Relaxed structures from a DFT study of a free-standing (011) film of 8 cation layers cut from monoclinic (P21/c) ZrO2; with 1 × (O replaced by NH) on each face per 38 Å² cell

They can include metastable forms, forms that only their symmetry keeps from distorting, and reference structures, such as a clean host or a free molecule. Many lattices were held, and may come from another functional. Learned potentials proposed many of the starting structures, and made any amorphous part.

A film (2 H, 2 N, 30 O and 16 Zr atoms), relaxed in r2SCAN+rVV10:
50
Lattice="5.1297 0 0 0.84 7.3948 0 0 0 29.1" pbc="T T F"
H 5.275 2.803 7.017
N 0.909 2.751 7.692
O 3.499 0.105 7.849
O 1.647 6.323 8.113
Zr 1.795 0.837 8.401
Zr 2.143 4.341 8.368
O 4.093 4.763 8.76
O 2.884 2.505 9.227
Zr 5.074 6.524 9.469
O 0.194 1.027 9.897
Zr 4.684 3.029 9.947
O 1.12 4.595 10.067
O 3.324 7.29 10.222
O 3.579 3.829 11.513
O 5.764 6.523 11.665
Zr 1.349 0.642 11.779
O 0.711 2.695 11.814
Zr 1.787 4.673 12.125
O 3.141 1.227 12.632
O 2.904 6.256 12.798
Zr 4.268 2.813 13.325
O 5.339 4.761 13.606
Zr 4.705 6.815 13.6
O 0.297 0.938 13.727
O 2.493 3.681 13.89
O 2.731 0.113 15.208
O 4.927 2.856 15.371
Zr 1.359 4.372 15.497
O 5.855 6.427 15.492
Zr 0.956 0.98 15.773
O 3.16 4.933 16.3
O 2.083 2.567 16.466
Zr 4.278 6.515 16.973
O 4.513 1.098 17.283
Zr 3.875 3.152 17.318
O 5.429 4.665 17.432
O 2.485 7.359 17.585
O 2.741 3.9 18.875
O 4.945 6.594 19.03
Zr 0.54 0.765 19.15
O 5.03 2.766 19.2
Zr 0.99 4.665 19.628
O 2.34 1.289 19.868
O 1.971 6.426 20.338
Zr 3.429 2.956 20.696
Zr 3.92 6.847 20.73
O 4.416 4.865 20.984
O 1.725 3.688 21.248
N 4.314 1.043 21.407
H 5.077 0.991 22.083

A film (2 H, 2 N, 30 O and 16 Zr atoms), relaxed in r2SCAN+rVV10:
50
Lattice="5.1297 0 0 0.84 7.3948 0 0 0 29" pbc="T T F"
H 4.085 0.367 6.993
O 3.357 0.019 7.512
O 0.777 2.832 7.841
O 1.548 6.504 7.988
Zr 2.097 4.438 8.257
Zr 1.756 1.047 8.366
O 3.1 2.577 8.693
O 3.955 4.978 8.857
Zr 5.159 6.535 9.48
O 0.202 1.094 9.798
Zr 4.713 3.153 9.827
N 1.132 4.66 9.945
O 2.573 0.191 10.069
O 3.514 3.714 11.399
O 5.754 6.602 11.58
Zr 1.363 0.682 11.705
O 0.708 2.708 11.745
Zr 1.773 4.68 12.002
O 3.103 1.239 12.639
O 2.954 6.26 12.581
Zr 4.262 2.82 13.235
O 5.332 4.776 13.493
Zr 4.696 6.824 13.532
O 0.296 0.931 13.648
O 2.513 3.732 13.814
O 2.695 0.057 15.123
O 4.926 2.863 15.286
Zr 1.357 4.367 15.402
O 5.843 6.418 15.414
Zr 0.947 0.978 15.697
O 3.142 4.925 16.248
O 2.089 2.554 16.363
Zr 4.27 6.5 16.898
O 4.504 1.091 17.194
Zr 3.869 3.148 17.24
O 5.422 4.657 17.358
O 2.481 7.364 17.509
O 2.727 3.88 18.797
O 4.935 6.591 18.954
Zr 0.532 0.757 19.07
O 5.02 2.756 19.122
Zr 0.981 4.657 19.55
O 2.327 1.28 19.8
O 1.963 6.417 20.257
Zr 3.419 2.95 20.619
Zr 3.912 6.842 20.656
O 4.407 4.858 20.903
O 1.716 3.684 21.171
N 4.304 1.037 21.334
H 5.069 0.99 22.007
